Relaxed structures: Pmmn CrSBr(001) on Fm-3m PbTe(100)

4 cells of CrSBr(001) on 3 of PbTe(100), with [010] along [011]; the film is strained by −2.1% and −3.0% in the plane and +2.8% along its normal. The learned potential PET-MAD placed the film on the substrate, for up to three pairs of terminations. DFT then relaxed up to 6 Å on each side of the interface, with the rest of the substrate held and the rest of the film rigid, and the same atoms of each slab alone.

The interface (24 Br, 24 Cr, 21 Pb, 24 S and 21 Te atoms), relaxed in r2SCAN+rVV10:
114
Lattice="4.6017 0 0 0 13.8051 0 0 0 60.48" pbc="T T F"
Te 2.296 2.303 7.749
Te 2.296 6.905 7.749
Te 2.296 11.506 7.749
Pb 4.596 0.011 7.899
Pb 4.596 4.613 7.899
Pb 4.596 9.214 7.899
Pb 2.304 2.302 10.871
Pb 2.304 6.903 10.871
Pb 2.304 11.505 10.871
Te 0 4.597 10.97
Te 0 9.199 10.97
Te 0 13.801 10.97
Pb 0 0 14.264
Te 2.301 2.301 14.264
Pb 0 4.602 14.264
Te 2.301 6.902 14.264
Pb 0 9.203 14.264
Te 2.301 11.504 14.264
Te 0 0 17.518
Pb 2.301 2.301 17.518
Te 0 4.602 17.518
Pb 2.301 6.902 17.518
Te 0 9.203 17.518
Pb 2.301 11.504 17.518
Pb 0 0 20.772
Te 2.301 2.301 20.772
Pb 0 4.602 20.772
Te 2.301 6.902 20.772
Pb 0 9.203 20.772
Te 2.301 11.504 20.772
Te 0.014 4.596 24.087
Te 0.013 9.201 24.052
Te 0.013 13.796 24.054
Pb 2.318 2.291 24.166
Pb 2.318 6.897 24.165
Pb 2.318 11.496 24.176
Pb 0.038 9.185 27.127
Pb 0.038 13.783 27.129
Pb 0.04 4.58 27.159
Te 2.32 2.284 27.273
Te 2.32 6.902 27.271
Te 2.319 11.496 27.296
Br 0.059 2.853 30.604
Br 0.059 6.291 30.604
Br 0.062 9.744 30.596
Br 0.062 13.206 30.597
Cr 0.061 1.126 32.417
Cr 0.06 4.572 32.421
Cr 0.061 8.019 32.417
Cr 0.062 11.475 32.414
S 2.362 1.123 32.865
S 2.361 4.572 32.868
S 2.362 8.022 32.865
S 2.363 11.475 32.862
S 0.061 2.846 34.058
S 0.061 6.299 34.057
S 0.062 9.749 34.051
S 0.062 13.2 34.051
Cr 2.362 2.847 34.507
Cr 2.362 6.298 34.507
Cr 2.362 9.749 34.505
Cr 2.362 13.201 34.505
Br 2.362 1.121 36.307
Br 2.362 4.572 36.307
Br 2.362 8.024 36.307
Br 2.362 11.475 36.307
Br 0.061 2.847 38.777
Br 0.061 6.298 38.777
Br 0.061 9.749 38.777
Br 0.061 13.2 38.777
Cr 0.061 1.121 40.605
Cr 0.061 4.572 40.605
Cr 0.061 8.024 40.605
Cr 0.061 11.475 40.605
S 2.362 1.121 41.02
S 2.362 4.572 41.02
S 2.362 8.024 41.02
S 2.362 11.475 41.02
S 0.061 2.847 42.263
S 0.061 6.298 42.263
S 0.061 9.749 42.263
S 0.061 13.2 42.263
Cr 2.362 2.847 42.678
Cr 2.362 6.298 42.678
Cr 2.362 9.749 42.678
Cr 2.362 13.2 42.678
Br 2.362 1.121 44.506
Br 2.362 4.572 44.506
Br 2.362 8.024 44.506
Br 2.362 11.475 44.506
Br 0.061 2.847 46.976
Br 0.061 6.298 46.976
Br 0.061 9.749 46.976
Br 0.061 13.2 46.976
Cr 0.061 1.121 48.804
Cr 0.061 4.572 48.804
Cr 0.061 8.024 48.804
Cr 0.061 11.475 48.804
S 2.362 1.121 49.219
S 2.362 4.572 49.219
S 2.362 8.024 49.219
S 2.362 11.475 49.219
S 0.061 2.847 50.462
S 0.061 6.298 50.462
S 0.061 9.749 50.462
S 0.061 13.2 50.462
Cr 2.362 2.847 50.877
Cr 2.362 6.298 50.877
Cr 2.362 9.749 50.877
Cr 2.362 13.2 50.877
Br 2.362 1.121 52.705
Br 2.362 4.572 52.705
Br 2.362 8.024 52.705
Br 2.362 11.475 52.705

The strained slab of Pmmn CrSBr(001) alone (24 Br, 24 Cr and 24 S atoms), relaxed in r2SCAN+rVV10:
72
Lattice="4.6017 0 0 0 13.8051 0 0 0 35.84" pbc="T T F"
Br 0.062 2.848 6.878
Br 0.062 6.299 6.878
Br 0.062 9.75 6.878
Br 0.062 13.201 6.878
Cr 0.062 1.122 8.685
Cr 0.062 4.573 8.685
Cr 0.062 8.024 8.685
Cr 0.062 11.476 8.685
S 2.363 1.121 9.14
S 2.363 4.573 9.14
S 2.363 8.024 9.14
S 2.363 11.475 9.14
S 0.061 2.847 10.324
S 0.061 6.299 10.324
S 0.061 9.75 10.324
S 0.061 13.201 10.324
Cr 2.362 2.847 10.779
Cr 2.362 6.298 10.779
Cr 2.362 9.75 10.779
Cr 2.362 13.201 10.779
Br 2.363 1.121 12.585
Br 2.363 4.572 12.585
Br 2.363 8.024 12.585
Br 2.363 11.475 12.585
Br 0.062 2.847 15.056
Br 0.062 6.298 15.056
Br 0.062 9.749 15.056
Br 0.062 13.201 15.056
Cr 0.062 1.121 16.883
Cr 0.062 4.572 16.883
Cr 0.062 8.024 16.883
Cr 0.062 11.475 16.883
S 2.363 1.121 17.299
S 2.363 4.572 17.299
S 2.363 8.024 17.299
S 2.363 11.475 17.299
S 0.062 2.847 18.541
S 0.062 6.298 18.541
S 0.062 9.749 18.541
S 0.062 13.201 18.541
Cr 2.363 2.847 18.957
Cr 2.363 6.298 18.957
Cr 2.363 9.749 18.957
Cr 2.363 13.201 18.957
Br 2.363 1.121 20.785
Br 2.363 4.572 20.785
Br 2.363 8.024 20.785
Br 2.363 11.475 20.785
Br 0.062 2.847 23.255
Br 0.062 6.298 23.255
Br 0.062 9.749 23.255
Br 0.062 13.201 23.255
Cr 0.062 1.121 25.082
Cr 0.062 4.572 25.082
Cr 0.062 8.024 25.082
Cr 0.062 11.475 25.082
S 2.363 1.121 25.498
S 2.363 4.572 25.498
S 2.363 8.024 25.498
S 2.363 11.475 25.498
S 0.062 2.847 26.74
S 0.062 6.298 26.74
S 0.062 9.749 26.74
S 0.062 13.201 26.74
Cr 2.363 2.847 27.156
Cr 2.363 6.298 27.156
Cr 2.363 9.749 27.156
Cr 2.363 13.201 27.156
Br 2.363 1.121 28.984
Br 2.363 4.572 28.984
Br 2.363 8.024 28.984
Br 2.363 11.475 28.984
